Relaxed crystal structures

In11S16 (P-4m2), relaxed in r2SCAN:
{"group": "P-4m2", "cell": {"a": 7.704, "c": 10.933}, "sites": [["In", "1a", 0, 0, 0], ["In", "2g", 0, 0.5, 0.2553], ["In", "4j", 0.2675, 0, 0.3771], ["In", "4k", 0.253, 0.5, 0.8664], ["S", "4j", 0.2266, 0, 0.6177], ["S", "4j", 0.2634, 0, 0.13], ["S", "4k", 0.2385, 0.5, 0.6351], ["S", "4k", 0.263, 0.5, 0.1119]]}

InS (Fm-3m), relaxed in r2SCAN:
{"group": "Fm-3m", "cell": {"a": 5.636}, "sites": [["In", "4a", 0, 0, 0], ["S", "4b", 0.5, 0.5, 0.5]]}

In3S4 (R-3m), relaxed in r2SCAN:
{"group": "R-3m", "cell": {"a": 3.855, "c": 37.477}, "sites": [["In", "3a", 0, 0, 0], ["In", "6c", 0, 0, 0.4247], ["S", "6c", 0, 0, 0.123], ["S", "6c", 0, 0, 0.2917]]}

In5S6 (P-3m1), relaxed in r2SCAN:
{"group": "P-3m1", "cell": {"a": 3.869, "c": 20.88}, "sites": [["In", "1a", 0, 0, 0], ["In", "2d", "1/3", "2/3", 0.1636], ["In", "2c", 0, 0, 0.4329], ["S", "2d", "1/3", "2/3", 0.9256], ["S", "2c", 0, 0, 0.22], ["S", "2d", "1/3", "2/3", 0.6233]]}

In3S4 (P-3m1), relaxed in r2SCAN:
{"group": "P-3m1", "cell": {"a": 4.034, "c": 12.996}, "sites": [["In", "1a", 0, 0, 0], ["In", "2d", "1/3", "2/3", 0.3008], ["S", "2d", "1/3", "2/3", 0.1108], ["S", "2d", "1/3", "2/3", 0.6232]]}

In4S5 (P-3m1), relaxed in PBEsol:
{"group": "P-3m1", "cell": {"a": 3.856, "c": 15.518}, "sites": [["S", "1a", 0, 0, 0], ["In", "2d", "1/3", "2/3", 0.1058], ["S", "2d", "1/3", "2/3", 0.7958], ["In", "2c", 0, 0, 0.3228], ["S", "2d", "1/3", "2/3", 0.3993]]}

In11S16 (R-3m), relaxed in r2SCAN:
{"group": "R-3m", "cell": {"a": 7.636, "c": 38.403}, "sites": [["In", "3a", 0, 0, 0], ["In", "9e", 0.5, 0, 0], ["In", "9d", 0.5, 0, 0.5], ["In", "6c", 0, 0, 0.2538], ["In", "6c", 0, 0, 0.4359], ["S", "6c", 0, 0, 0.1332], ["S", "6c", 0, 0, 0.3722], ["S", "18h", 0.827, 0.173, 0.0378], ["S", "18h", 0.8234, 0.1766, 0.5421]]}

In3S4 (Cmmm), relaxed in r2SCAN:
{"group": "Cmmm", "cell": {"a": 10.673, "b": 7.788, "c": 3.829}, "sites": [["In", "2b", 0.5, 0, 0], ["In", "4f", 0.25, 0.25, 0.5], ["S", "4g", 0.2521, 0, 0], ["S", "4j", 0, 0.2678, 0.5]]}

In11S16 (R-3m), relaxed in PBEsol:
{"group": "R-3m", "cell": {"a": 7.714, "c": 36.559}, "sites": [["In", "3b", 0, 0, 0.5], ["In", "18h", 0.5015, 0.4985, 0.2546], ["In", "6c", 0, 0, 0.1891], ["In", "6c", 0, 0, 0.3032], ["S", "6c", 0, 0, 0.1203], ["S", "6c", 0, 0, 0.3752], ["S", "18h", 0.8191, 0.1809, 0.2936], ["S", "18h", 0.8198, 0.1802, 0.7889]]}

In3S4 (P21/m), no spin, relaxed in r2SCAN:
{"group": "P2_1/m", "cell": {"a": 9.4, "b": 3.834, "c": 9.412, "beta": 109.77}, "sites": [["In", "2e", 0.184, 0.25, 0.5611], ["In", "2e", 0.4278, 0.25, 0.3041], ["In", "2e", 0.7155, 0.25, 0.0558], ["S", "2e", 0.1925, 0.25, 0.0645], ["S", "2e", 0.4381, 0.25, 0.8121], ["S", "2e", 0.6789, 0.25, 0.558], ["S", "2e", 0.9282, 0.25, 0.322]]}

In2S (P-3m1), relaxed in PBEsol:
{"group": "P-3m1", "cell": {"a": 3.824, "c": 12.941}, "sites": [["In", "2d", "1/3", "2/3", 0.0729], ["In", "2d", "1/3", "2/3", 0.2876], ["S", "2d", "1/3", "2/3", 0.6196]]}

In9S10 (P-3m1), relaxed in r2SCAN:
{"group": "P-3m1", "cell": {"a": 3.877, "c": 37.71}, "sites": [["In", "1a", 0, 0, 0], ["In", "2d", "1/3", "2/3", 0.0904], ["In", "2d", "1/3", "2/3", 0.2398], ["In", "2d", "1/3", "2/3", 0.3141], ["In", "2c", 0, 0, 0.4629], ["S", "2d", "1/3", "2/3", 0.9589], ["S", "2c", 0, 0, 0.1216], ["S", "2d", "1/3", "2/3", 0.7912], ["S", "2d", "1/3", "2/3", 0.6549], ["S", "2d", "1/3", "2/3", 0.4318]]}

In3S4 (C2/m), relaxed in r2SCAN:
{"group": "C2/m", "cell": {"a": 12.801, "b": 3.825, "c": 6.611, "beta": 99.97}, "sites": [["In", "2d", 0, 0.5, 0.5], ["In", "4i", 0.2462, 0, 0.757], ["S", "4i", 0.1286, 0, 0.3822], ["S", "4i", 0.3672, 0, 0.1286]]}

In11S16 (C2/m), relaxed in PBEsol:
{"group": "C2/m", "cell": {"a": 13.165, "b": 7.585, "c": 12.835, "beta": 99.2}, "sites": [["In", "4i", 0.2555, 0, 0.0032], ["In", "4g", 0, 0.264, 0], ["In", "4i", 0.6251, 0, 0.2414], ["In", "4i", 0.9688, 0, 0.3017], ["In", "2d", 0, 0.5, 0.5], ["In", "4f", 0.25, 0.25, 0.5], ["S", "4i", 0.4409, 0, 0.1242], ["S", "8j", 0.1811, 0.2557, 0.114], ["S", "4i", 0.9336, 0, 0.1074], ["S", "4i", 0.3173, 0, 0.3987], ["S", "4i", 0.8035, 0, 0.3722], ["S", "8j", 0.0681, 0.2632, 0.3738]]}

In3S4 (P3m1), relaxed in PBEsol:
{"group": "P3m1", "cell": {"a": 7.65, "c": 9.397}, "sites": [["In", "1a", 0, 0, 0], ["In", "3d", 0.5031, 0.4969, 0.0009], ["In", "1c", "2/3", "1/3", 0.3197], ["In", "1b", "1/3", "2/3", 0.4117], ["In", "3d", 0.8422, 0.1578, 0.656], ["S", "3d", 0.8299, 0.1701, 0.1528], ["S", "1b", "1/3", "2/3", 0.1458], ["S", "3d", 0.5107, 0.4893, 0.5001], ["S", "1a", 0, 0, 0.5029], ["S", "3d", 0.1648, 0.8352, 0.8361], ["S", "1c", "2/3", "1/3", 0.8187]]}
